Relaxed structures: Pnma PrScO3(101) on Fd-3m Ge(100)

1 cell of PrScO3(101) on 4 of Ge(100), with [010] along [011]; the film is strained by −0.4% and −0.9% in the plane and +0.5% along its normal. The learned potential PET-MAD placed the film on the substrate, for up to three pairs of terminations. DFT then relaxed up to 6 Å on each side of the interface, with the rest of the substrate held and the rest of the film rigid, and the same atoms of each slab alone.

The interface (64 Ge, 8 H, 60 O, 20 Pr and 20 Sc atoms), relaxed in r2SCAN+rVV10:
172
Lattice="8.0016 0 0 0 8.0016 0 0 0 57.6" pbc="T T F"
H 1.194 2.016 6.983
H 2.812 2.007 6.988
H 5.195 2.016 6.983
H 6.813 2.007 6.988
H 1.194 6.016 6.983
H 2.812 6.008 6.988
H 5.195 6.016 6.983
H 6.813 6.008 6.988
Ge 0.005 2.009 7.927
Ge 4.006 2.009 7.927
Ge 0.005 6.01 7.927
Ge 4.006 6.01 7.927
Ge 0.003 0.008 9.305
Ge 4.004 0.008 9.305
Ge 0.003 4.009 9.305
Ge 4.004 4.009 9.305
Ge 2.004 0.005 10.714
Ge 6.004 0.005 10.714
Ge 2.004 4.005 10.714
Ge 6.004 4.005 10.714
Ge 2.001 2.005 12.135
Ge 6.002 2.005 12.135
Ge 2.001 6.005 12.135
Ge 6.002 6.005 12.135
Ge 0 2 13.551
Ge 4.001 2 13.551
Ge 0 6.001 13.551
Ge 4.001 6.001 13.551
Ge 0 0 14.966
Ge 4.001 0 14.966
Ge 0 4.001 14.966
Ge 4.001 4.001 14.966
Ge 2 0 16.38
Ge 6.001 0 16.38
Ge 2 4.001 16.38
Ge 6.001 4.001 16.38
Ge 2 2 17.795
Ge 6.001 2 17.795
Ge 2 6.001 17.795
Ge 6.001 6.001 17.795
Ge 0 2 19.209
Ge 4.001 2 19.209
Ge 0 6.001 19.209
Ge 4.001 6.001 19.209
Ge 0 0 20.624
Ge 4.001 0 20.624
Ge 0 4.001 20.624
Ge 4.001 4.001 20.624
Ge 2 0 22.038
Ge 6.001 0 22.038
Ge 2 4.001 22.038
Ge 6.001 4.001 22.038
Ge 2 2 23.453
Ge 6.001 2 23.453
Ge 2 6.001 23.453
Ge 6.001 6.001 23.453
Ge 0 2.023 24.831
Ge 0 5.977 24.799
Ge 4.001 6.004 24.924
Ge 4.001 2.022 24.963
Ge 0 7.979 26.13
Ge 0 4.026 26.24
Ge 4 4.046 26.448
Ge 4 7.99 26.393
Ge 1.863 7.876 27.681
Ge 6.137 7.875 27.68
Ge 1.879 4.162 27.812
Ge 6.122 4.162 27.811
Ge 1.326 1.966 28.881
Ge 6.674 1.966 28.879
Ge 1.321 6.097 29.358
Ge 6.68 6.096 29.357
O 2.459 1.801 30.319
O 5.54 1.802 30.316
Pr 3.999 3.76 30.688
Pr 3.999 -0.001 30.789
O 4 5.827 31.719
O 1.897 3.96 32.082
O 6.102 3.96 32.089
O 0.001 1.525 32.359
Sc 1.909 1.952 32.365
Sc 6.095 1.95 32.36
Sc 1.97 5.904 32.392
Sc 6.033 5.907 32.388
O 4.001 2.246 32.559
O 2.43 7.919 32.671
O 5.57 7.92 32.666
O 0.001 6.116 32.956
Pr 8.001 3.993 34.131
Pr 7.998 0.093 34.24
O 1.654 2.312 34.419
O 6.35 2.303 34.415
O 2.473 5.553 34.373
O 5.533 5.566 34.366
Pr 3.999 7.624 34.531
Pr 4.01 3.658 34.56
O 3.997 1.576 35.859
O 1.578 7.835 35.992
O 6.431 7.842 36.013
O 7.995 5.31 36.127
Sc 1.999 1.833 36.403
Sc 6.002 1.832 36.402
Sc 2 5.831 36.404
Sc 6.001 5.831 36.402
O 4.01 6.357 36.678
O 2.392 3.817 36.832
O 5.56 3.83 36.787
O 0.005 2.062 36.966
Pr 0.019 7.918 38.168
Pr 0.013 4.005 38.273
O 2.38 1.341 38.427
O 5.542 1.419 38.421
O 6.461 6.11 38.438
O 1.621 6.181 38.434
Pr 3.986 3.519 38.59
Pr 3.983 7.609 38.691
O 3.997 5.468 39.894
O 1.598 3.708 40.035
O 6.433 3.696 40.07
O 7.995 1.172 40.182
Sc 2 1.692 40.459
Sc 6.001 1.693 40.456
Sc 1.999 5.696 40.458
Sc 6.002 5.695 40.456
O 4.01 2.219 40.733
O 5.56 7.693 40.842
O 2.392 7.68 40.886
O 0.005 5.926 41.021
Pr 0.019 3.78 42.222
Pr 0.013 7.869 42.327
O 1.621 2.043 42.489
O 6.461 1.972 42.492
O 2.38 5.205 42.482
O 5.542 5.283 42.476
Pr 3.986 7.383 42.645
Pr 3.983 3.471 42.746
O 3.997 1.33 43.949
O 1.598 7.571 44.089
O 6.433 7.559 44.124
O 7.995 5.035 44.237
Sc 1.999 1.558 44.512
Sc 6.002 1.557 44.511
Sc 2 5.556 44.514
Sc 6.001 5.556 44.511
O 4.01 6.082 44.787
O 2.392 3.542 44.941
O 5.56 3.555 44.897
O 0.001 1.815 44.997
Pr 0.007 3.663 46.411
Pr 7.994 7.776 46.378
O 2.302 1.086 46.499
O 5.694 1.108 46.5
O 1.51 5.831 46.563
O 6.49 5.816 46.566
Pr 4.002 3.357 46.709
Pr 4.003 7.509 46.796
O 4.001 5.352 48.068
O 0 1.202 48.248
O 1.602 3.523 48.297
O 6.402 3.522 48.305
O 4 1.828 48.471
Sc 1.971 5.545 48.463
Sc 6.03 5.541 48.464
Sc 2.089 1.476 48.666
Sc 5.91 1.481 48.67
O 2.071 7.452 48.919
O 5.936 7.454 48.902
O 0.006 5.584 49.504
Pr 0.001 3.31 50.239
Pr 0.002 7.835 50.313
O 1.426 1.65 50.594
O 6.574 1.65 50.597

The strained slab of Pnma PrScO3(101) alone (60 O, 20 Pr and 20 Sc atoms), relaxed in r2SCAN+rVV10:
100
Lattice="8.0016 0 0 0 8.0016 0 0 0 33.6" pbc="T T F"
O 2.536 1.807 6.68
O 5.466 1.807 6.676
Pr 4.001 3.609 7.017
Pr 4.001 0.179 7.132
O 4.001 5.878 7.747
O 1.925 4.008 8.386
O 6.077 4.008 8.39
Sc 1.906 1.976 8.606
Sc 6.1 1.975 8.6
O 0.002 1.633 8.797
Sc 2.043 5.917 8.812
Sc 5.963 5.919 8.806
O 4.003 2.239 9.002
O 2.404 7.933 9.025
O 5.6 7.934 9.02
O 0.002 6.119 9.213
Pr 0 3.961 10.443
Pr 7.999 0.108 10.556
O 2.514 5.595 10.708
O 5.493 5.607 10.7
O 1.698 2.37 10.769
O 6.308 2.36 10.765
Pr 4.01 3.642 10.927
Pr 4.001 7.731 10.893
O 3.998 1.607 12.265
O 1.584 7.873 12.318
O 6.427 7.88 12.337
O 7.996 5.354 12.47
Sc 2 1.876 12.746
Sc 6.003 1.875 12.744
Sc 2.001 5.874 12.747
Sc 6.003 5.874 12.744
O 4.011 6.401 13.021
O 5.561 3.873 13.13
O 2.394 3.86 13.174
O 0.006 2.106 13.309
Pr 0.02 7.961 14.511
Pr 0.015 4.048 14.616
O 2.381 1.385 14.77
O 5.543 1.463 14.764
O 1.622 6.224 14.777
O 6.463 6.153 14.78
Pr 3.988 3.563 14.933
Pr 3.985 7.652 15.034
O 3.998 5.512 16.237
O 6.434 3.739 16.412
O 1.599 3.751 16.378
O 7.996 1.215 16.525
Sc 2.001 1.736 16.802
Sc 6.003 1.736 16.799
Sc 2 5.739 16.8
Sc 6.003 5.739 16.799
O 4.011 2.262 17.076
O 2.394 7.723 17.229
O 5.561 7.736 17.185
O 0.006 5.969 17.363
Pr 0.02 3.823 18.565
Pr 0.015 7.912 18.67
O 6.463 2.015 18.835
O 1.622 2.086 18.831
O 2.381 5.248 18.825
O 5.543 5.326 18.819
Pr 3.988 7.426 18.988
Pr 3.985 3.514 19.089
O 3.998 1.373 20.292
O 1.599 7.614 20.432
O 6.434 7.603 20.467
O 7.996 5.079 20.58
Sc 2 1.601 20.855
Sc 6.003 1.6 20.854
Sc 2.001 5.599 20.856
Sc 6.003 5.599 20.854
O 4.011 6.125 21.13
O 5.561 3.598 21.239
O 0.003 1.859 21.339
O 2.394 3.585 21.284
Pr 7.995 7.819 22.721
O 2.303 1.129 22.842
O 5.695 1.152 22.843
Pr 0.008 3.706 22.754
O 1.511 5.874 22.905
O 6.491 5.859 22.908
Pr 4.003 3.4 23.052
Pr 4.004 7.553 23.139
O 4.003 5.396 24.41
O 0.001 1.245 24.591
O 1.603 3.566 24.639
O 6.403 3.565 24.647
O 4.001 1.871 24.814
Sc 1.972 5.588 24.806
Sc 6.031 5.584 24.806
Sc 2.09 1.52 25.009
Sc 5.912 1.524 25.013
O 5.938 7.497 25.245
O 2.073 7.495 25.261
O 0.007 5.627 25.847
Pr 0.003 3.353 26.582
Pr 0.003 7.878 26.656
O 1.427 1.694 26.936
O 6.575 1.693 26.94

The interface (64 Ge, 8 H, 60 O, 20 Pr and 20 Sc atoms), relaxed in r2SCAN+rVV10:
172
Lattice="8.0016 0 0 0 8.0016 0 0 0 57.6" pbc="T T F"
H 1.194 2.016 7.016
H 2.812 2.007 7.021
H 5.195 2.016 7.016
H 6.813 2.007 7.021
H 1.194 6.016 7.016
H 2.812 6.008 7.021
H 5.195 6.016 7.016
H 6.813 6.008 7.021
Ge 0.005 2.009 7.961
Ge 4.006 2.009 7.961
Ge 0.005 6.01 7.961
Ge 4.006 6.01 7.961
Ge 0.003 0.008 9.338
Ge 4.004 0.008 9.338
Ge 0.003 4.009 9.338
Ge 4.004 4.009 9.338
Ge 2.004 0.005 10.747
Ge 6.004 0.005 10.747
Ge 2.004 4.005 10.747
Ge 6.004 4.005 10.747
Ge 2.001 2.005 12.168
Ge 6.002 2.005 12.168
Ge 2.001 6.005 12.168
Ge 6.002 6.005 12.168
Ge 0 2 13.585
Ge 4.001 2 13.585
Ge 0 6.001 13.585
Ge 4.001 6.001 13.585
Ge 0 0 14.999
Ge 4.001 0 14.999
Ge 0 4.001 14.999
Ge 4.001 4.001 14.999
Ge 2 0 16.414
Ge 6.001 0 16.414
Ge 2 4.001 16.414
Ge 6.001 4.001 16.414
Ge 2 2 17.828
Ge 6.001 2 17.828
Ge 2 6.001 17.828
Ge 6.001 6.001 17.828
Ge 0 2 19.243
Ge 4.001 2 19.243
Ge 0 6.001 19.243
Ge 4.001 6.001 19.243
Ge 0 0 20.657
Ge 4.001 0 20.657
Ge 0 4.001 20.657
Ge 4.001 4.001 20.657
Ge 2 0 22.072
Ge 6.001 0 22.072
Ge 2 4.001 22.072
Ge 6.001 4.001 22.072
Ge 2 2 23.486
Ge 6.001 2 23.486
Ge 2 6.001 23.486
Ge 6.001 6.001 23.486
Ge 4.007 2 24.841
Ge 4.022 6.001 24.877
Ge 7.993 6.001 24.949
Ge 7.995 2 24.974
Ge 3.975 0.025 26.25
Ge 3.976 3.975 26.249
Ge 7.984 4.016 26.426
Ge 7.984 7.986 26.427
Ge 2.062 4.128 27.764
Ge 5.925 4.128 27.822
Ge 2.061 7.874 27.765
Ge 5.924 7.873 27.822
Ge 5.167 2 28.728
Ge 2.543 2 28.933
Ge 2.587 6.001 29.271
Ge 5.28 6.001 29.322
O 2.108 2.001 30.655
Pr 7.872 2.001 31.809
Pr 4.091 1.997 32.021
O 5.996 0.486 32.099
O 5.994 3.51 32.101
Pr 7.175 6.002 32.126
O 0.96 4.487 32.199
O 0.963 7.511 32.196
Pr 2.934 5.998 32.344
O 5.139 5.998 33.423
O 3.387 0.364 33.598
O 3.387 3.632 33.596
O 0.803 1.998 33.884
Sc 5.412 4.037 34.083
Sc 1.319 7.984 34.148
Sc 5.413 7.959 34.084
Sc 1.32 4.013 34.151
O 1.934 6 34.465
O 5.546 1.998 34.615
O 7.35 4.396 34.638
O 7.351 7.592 34.632
Pr 3.489 1.996 35.886
Pr 7.525 1.999 35.989
O 4.892 4.413 36.14
O 4.9 7.582 36.132
O 1.705 0.44 36.17
O 1.717 3.559 36.172
Pr 7.026 5.994 36.344
Pr 3.14 6 36.465
O 1.001 5.994 37.621
O 7.23 0.429 37.797
O 7.242 3.596 37.762
O 4.707 1.991 37.909
Sc 1.229 3.997 38.185
Sc 5.227 3.998 38.186
Sc 1.228 8 38.184
Sc 5.227 7.999 38.184
O 5.753 6.007 38.46
O 3.213 4.39 38.614
O 3.226 7.558 38.569
O 1.458 2.003 38.748
Pr 7.314 2.017 39.95
Pr 3.401 2.011 40.055
O 5.506 0.458 40.22
O 5.577 3.619 40.216
O 0.738 4.377 40.209
O 0.816 7.54 40.203
Pr 2.915 5.984 40.373
Pr 7.005 5.981 40.473
O 4.865 5.994 41.676
O 3.104 3.596 41.817
O 3.092 0.429 41.852
O 0.568 1.991 41.964
Sc 1.089 3.998 42.241
Sc 5.092 3.997 42.24
Sc 1.089 7.999 42.238
Sc 5.091 8 42.238
O 1.615 6.007 42.515
O 7.089 7.558 42.624
O 7.076 4.39 42.668
O 5.322 2.003 42.803
Pr 3.176 2.017 44.005
Pr 7.265 2.011 44.109
O 1.368 0.458 44.274
O 1.439 3.619 44.271
O 4.601 4.377 44.264
O 4.679 7.54 44.258
Pr 6.779 5.984 44.427
Pr 2.867 5.981 44.528
O 0.726 5.994 45.731
O 6.978 0.406 45.943
O 6.98 3.607 45.901
O 4.389 1.99 46.001
Sc 0.998 0.026 46.251
Sc 4.958 0.031 46.288
Sc 4.957 3.949 46.298
Sc 0.999 3.971 46.265
O 5.518 5.988 46.591
O 2.974 7.518 46.633
O 2.976 4.451 46.677
O 1.22 2.001 46.787
O 5.201 0.504 48.336
Pr 3.01 2 48.324
Pr 7.173 1.983 48.277
O 5.228 3.47 48.339
O 0.655 4.362 48.289
O 0.683 7.631 48.288
Pr 7.01 6.005 48.407
Pr 2.753 5.998 48.491
O 0.992 1.996 49.737
O 4.947 5.996 49.784
O 3.04 0.223 50.076
O 3.04 3.776 50.055
Sc 5.018 4.086 50.196
Sc 5.011 7.905 50.199
Sc 0.936 0.015 50.305
Sc 0.926 3.978 50.304
O 1.127 5.996 50.392
O 6.932 0.203 50.455
O 6.929 3.791 50.495

The strained slab of Pnma PrScO3(101) alone (60 O, 20 Pr and 20 Sc atoms), relaxed in r2SCAN+rVV10:
100
Lattice="8.0016 0 0 0 8.0016 0 0 0 33.6" pbc="T T F"
O 2.186 1.998 6.955
Pr 0.122 2 7.866
Pr 4.077 1.995 8.067
O 6.043 0.365 8.169
O 6.042 3.628 8.17
O 1.124 4.516 8.321
O 1.127 7.477 8.319
Pr 3.005 5.995 8.511
Pr 7.306 5.999 8.544
O 5.122 5.997 9.639
O 3.462 0.415 9.782
O 3.462 3.579 9.779
O 0.855 1.997 10.03
Sc 5.48 3.996 10.159
Sc 5.481 7.997 10.16
Sc 1.429 0.015 10.28
Sc 1.431 3.978 10.283
O 2.049 5.998 10.576
O 7.441 4.488 10.661
O 7.443 7.5 10.657
O 5.679 1.997 10.766
Pr 3.59 1.995 11.998
Pr 7.611 1.997 12.141
O 1.773 0.443 12.292
O 1.785 3.552 12.293
O 5.002 4.404 12.269
O 5.011 7.59 12.26
Pr 7.102 5.993 12.458
Pr 3.258 6 12.58
O 1.095 5.994 13.742
O 7.324 0.429 13.918
O 7.335 3.595 13.883
O 4.8 1.99 14.03
Sc 1.322 3.996 14.306
Sc 5.32 3.997 14.307
Sc 1.322 7.999 14.305
Sc 5.321 7.998 14.305
O 5.847 6.007 14.581
O 3.307 4.389 14.735
O 3.32 7.557 14.69
O 1.552 2.002 14.869
Pr 7.407 2.016 16.071
Pr 3.495 2.011 16.176
O 5.6 0.457 16.341
O 5.671 3.618 16.337
O 0.831 4.377 16.331
O 0.909 7.539 16.325
Pr 3.009 5.984 16.494
Pr 7.099 5.981 16.595
O 4.958 5.994 17.797
O 3.197 3.595 17.938
O 3.186 0.429 17.973
O 0.662 1.99 18.085
Sc 1.182 3.997 18.362
Sc 5.186 3.996 18.361
Sc 1.183 7.998 18.359
Sc 5.185 7.999 18.36
O 1.709 6.007 18.636
O 7.183 7.557 18.745
O 7.17 4.389 18.79
O 5.415 2.002 18.924
Pr 3.269 2.016 20.126
Pr 7.358 2.011 20.231
O 1.461 0.457 20.395
O 1.532 3.618 20.392
O 4.695 4.377 20.385
O 4.772 7.539 20.379
Pr 6.872 5.984 20.548
Pr 2.961 5.981 20.649
O 0.82 5.994 21.852
O 7.074 3.606 22.022
O 7.072 0.405 22.064
O 4.482 1.989 22.122
Sc 1.091 0.026 22.372
Sc 5.052 0.03 22.409
Sc 5.051 3.948 22.419
Sc 1.092 3.97 22.386
O 5.612 5.988 22.712
O 3.07 4.45 22.798
O 3.067 7.517 22.754
O 1.314 2 22.908
Pr 3.104 1.999 24.445
Pr 7.266 1.982 24.398
O 0.749 4.361 24.41
O 0.777 7.63 24.409
O 5.295 0.503 24.457
O 5.322 3.469 24.46
Pr 7.104 6.005 24.528
Pr 2.847 5.998 24.612
O 1.085 1.996 25.858
O 5.04 5.995 25.905
O 3.134 0.222 26.197
O 3.134 3.776 26.176
Sc 5.111 4.085 26.317
Sc 5.104 7.905 26.32
Sc 1.03 0.014 26.426
Sc 1.02 3.977 26.426
O 1.221 5.996 26.513
O 7.026 0.202 26.576
O 7.023 3.791 26.616

The interface (64 Ge, 8 H, 60 O, 20 Pr and 20 Sc atoms), relaxed in r2SCAN+rVV10:
172
Lattice="8.0016 0 0 0 8.0016 0 0 0 57.6" pbc="T T F"
H 1.194 2.016 6.92
H 2.812 2.007 6.925
H 5.195 2.016 6.92
H 6.813 2.007 6.925
H 1.194 6.016 6.92
H 2.812 6.008 6.925
H 5.195 6.016 6.92
H 6.813 6.008 6.925
Ge 0.005 2.009 7.865
Ge 4.006 2.009 7.865
Ge 0.005 6.01 7.865
Ge 4.006 6.01 7.865
Ge 0.003 0.008 9.242
Ge 4.004 0.008 9.242
Ge 0.003 4.009 9.242
Ge 4.004 4.009 9.242
Ge 2.004 0.005 10.651
Ge 6.004 0.005 10.651
Ge 2.004 4.005 10.651
Ge 6.004 4.005 10.651
Ge 2.001 2.005 12.072
Ge 6.002 2.005 12.072
Ge 2.001 6.005 12.072
Ge 6.002 6.005 12.072
Ge 0 2 13.489
Ge 4.001 2 13.489
Ge 0 6.001 13.489
Ge 4.001 6.001 13.489
Ge 0 0 14.903
Ge 4.001 0 14.903
Ge 0 4.001 14.903
Ge 4.001 4.001 14.903
Ge 2 0 16.318
Ge 6.001 0 16.318
Ge 2 4.001 16.318
Ge 6.001 4.001 16.318
Ge 2 2 17.732
Ge 6.001 2 17.732
Ge 2 6.001 17.732
Ge 6.001 6.001 17.732
Ge 0 2 19.147
Ge 4.001 2 19.147
Ge 0 6.001 19.147
Ge 4.001 6.001 19.147
Ge 0 0 20.561
Ge 4.001 0 20.561
Ge 0 4.001 20.561
Ge 4.001 4.001 20.561
Ge 2 0 21.976
Ge 6.001 0 21.976
Ge 2 4.001 21.976
Ge 6.001 4.001 21.976
Ge 2 2 23.39
Ge 6.001 2 23.39
Ge 2 6.001 23.39
Ge 6.001 6.001 23.39
Ge 0.013 6.001 24.745
Ge 0.017 2 24.786
Ge 3.981 2 24.874
Ge 3.978 6.002 24.857
Ge 7.96 4.032 26.148
Ge 7.96 7.97 26.149
Ge 3.97 4.016 26.326
Ge 3.97 7.987 26.327
Ge 1.906 0.041 27.735
Ge 1.907 3.959 27.735
Ge 6.041 4.027 27.654
Ge 6.041 7.976 27.654
Ge 0.899 6.001 28.65
Ge 0.95 2.001 28.98
Ge 6.448 2.001 28.988
Ge 6.435 6.001 29.169
O 1.626 2 30.654
O 4.072 0.259 31.192
O 4.071 3.726 31.184
Sc 2.112 4.051 31.229
Sc 2.11 7.95 31.226
Sc 6.05 0.193 31.299
Sc 6.047 3.816 31.301
O 0.032 4.167 31.601
O 2.195 6.001 31.623
O 0.032 7.836 31.595
O 6.206 2.005 32.103
Pr 0.314 1.999 33.086
Pr 4.064 1.998 33.099
O 2.273 0.443 33.186
O 2.277 3.552 33.187
O 5.778 4.578 33.182
Pr 7.896 6.005 33.177
O 5.789 7.451 33.187
Pr 3.89 6.018 33.391
O 1.743 5.999 34.658
O 0.014 0.497 34.924
O 0.011 3.524 34.894
O 5.462 2.016 34.994
Sc 1.976 4.029 35.229
Sc 6.044 4.046 35.206
Sc 1.98 7.974 35.242
Sc 6.042 7.982 35.218
O 3.998 4.46 35.542
O 6.629 6.014 35.497
O 4.004 7.531 35.515
O 2.315 2.001 35.698
Pr 0.115 2.025 36.975
Pr 4.204 2.02 37.08
O 6.309 0.466 37.245
O 6.38 3.627 37.241
O 1.54 4.386 37.235
O 1.618 7.548 37.229
Pr 3.718 5.993 37.398
Pr 7.808 5.99 37.499
O 5.667 6.003 38.702
O 3.906 3.604 38.842
O 3.895 0.438 38.877
O 1.371 1.999 38.99
Sc 1.892 0.006 39.264
Sc 5.894 0.007 39.264
Sc 1.891 4.006 39.266
Sc 5.895 4.005 39.265
O 2.418 6.016 39.54
O 7.892 7.566 39.649
O 7.879 4.399 39.694
O 6.125 2.011 39.828
Pr 3.978 2.025 41.03
Pr 0.066 2.02 41.135
O 2.171 0.466 41.3
O 2.242 3.627 41.296
O 5.404 4.386 41.29
O 5.482 7.548 41.284
Pr 7.582 5.993 41.453
Pr 3.67 5.99 41.554
O 1.529 6.003 42.756
O 7.758 0.438 42.932
O 7.77 3.604 42.897
O 5.234 1.999 43.044
Sc 1.756 0.007 43.319
Sc 5.755 0.006 43.319
Sc 1.756 4.005 43.32
Sc 5.755 4.006 43.321
O 6.281 6.016 43.595
O 3.741 4.399 43.749
O 3.754 7.566 43.704
O 1.986 2.011 43.883
Pr 7.817 2.001 45.102
Pr 3.952 2.013 45.196
O 1.317 4.435 45.345
O 1.329 7.578 45.344
O 6.074 0.396 45.374
O 6.086 3.617 45.369
Pr 3.539 6.006 45.495
Pr 7.529 6.008 45.604
O 5.459 6.006 46.893
O 3.662 0.489 46.989
O 3.666 3.53 46.986
O 1.055 2.007 47.088
Sc 1.68 4.021 47.359
Sc 1.678 7.992 47.361
Sc 5.633 0.012 47.479
Sc 5.635 4 47.486
O 2.251 6.008 47.627
O 7.656 4.388 47.887
O 7.653 7.621 47.875
O 5.985 2.007 47.993
Pr 0.089 2.012 49.169
Pr 3.797 1.998 49.173
O 1.975 0.556 49.336
O 1.982 3.453 49.333
O 5.098 4.371 49.485
O 5.085 7.647 49.482
Pr 7.051 6.009 49.599
Pr 2.997 6.006 49.795
O 0.965 6.007 50.643

The strained slab of Pnma PrScO3(101) alone (60 O, 20 Pr and 20 Sc atoms), relaxed in r2SCAN+rVV10:
100
Lattice="8.0016 0 0 0 8.0016 0 0 0 33.6" pbc="T T F"
O 4.087 4.207 6.981
O 4.082 7.776 7.021
O 1.888 1.989 7.097
Sc 2.09 4.016 7.187
Sc 2.078 7.963 7.184
Sc 5.986 0.092 7.333
Sc 5.982 3.892 7.336
O 7.963 4.173 7.483
O 7.961 7.801 7.468
O 1.984 5.989 7.714
O 6.047 1.992 7.813
Pr 0.283 1.987 8.965
Pr 3.98 1.976 9.137
O 2.348 0.326 9.187
O 2.378 3.65 9.187
O 5.763 4.549 9.168
Pr 3.803 6.006 9.214
Pr 7.963 5.99 9.169
O 5.781 7.454 9.171
O 1.774 5.985 10.677
O 0.037 0.479 10.839
O 0.035 3.519 10.804
O 5.488 2.001 10.919
Sc 2.007 4.021 11.211
Sc 6.054 4.044 11.187
Sc 2.007 7.953 11.223
Sc 6.053 7.955 11.198
O 6.66 6 11.474
O 4.032 7.557 11.538
O 2.356 1.986 11.632
O 4.029 4.396 11.584
Pr 0.144 2.011 12.946
Pr 4.233 2.006 13.051
O 6.337 0.452 13.216
O 6.408 3.613 13.212
O 1.569 4.372 13.205
O 1.647 7.534 13.199
Pr 3.747 5.979 13.368
Pr 7.837 5.976 13.469
O 5.696 5.989 14.672
O 3.923 0.424 14.847
O 3.935 3.59 14.813
O 1.4 1.985 14.96
Sc 1.92 3.992 15.237
Sc 5.923 3.991 15.236
Sc 1.92 7.993 15.234
Sc 5.923 7.994 15.234
O 2.446 6.002 15.511
O 7.921 7.552 15.62
O 7.908 4.384 15.664
O 6.153 1.997 15.799
Pr 4.007 2.011 17
Pr 0.094 2.006 17.105
O 2.199 0.452 17.27
O 2.27 3.613 17.267
O 5.432 4.372 17.26
O 5.51 7.534 17.254
Pr 7.61 5.979 17.423
Pr 3.698 5.976 17.524
O 1.558 5.989 18.727
O 7.787 0.424 18.902
O 7.798 3.59 18.867
O 5.263 1.985 19.015
Sc 1.785 3.991 19.291
Sc 5.783 3.992 19.291
Sc 1.784 7.994 19.289
Sc 5.784 7.993 19.289
O 6.31 6.002 19.565
O 3.769 4.384 19.719
O 3.782 7.552 19.674
O 2.015 1.997 19.853
Pr 7.846 1.987 21.073
Pr 3.981 1.998 21.166
O 6.102 0.381 21.344
O 6.114 3.603 21.339
O 1.346 4.421 21.316
O 1.358 7.564 21.315
Pr 3.567 5.991 21.466
Pr 7.558 5.993 21.574
O 5.487 5.992 22.864
O 3.69 0.475 22.96
O 3.694 3.516 22.956
O 1.084 1.993 23.058
Sc 1.708 4.007 23.33
Sc 1.706 7.978 23.331
Sc 5.661 7.999 23.449
Sc 5.663 3.986 23.456
O 2.279 5.994 23.598
O 7.681 7.607 23.845
O 7.685 4.374 23.858
O 6.013 1.993 23.964
Pr 0.117 1.998 25.14
Pr 3.826 1.984 25.144
O 2.003 0.542 25.306
O 2.01 3.439 25.303
O 5.127 4.357 25.456
O 5.114 7.633 25.452
Pr 7.079 5.995 25.57
Pr 3.025 5.992 25.765
O 0.994 5.993 26.614
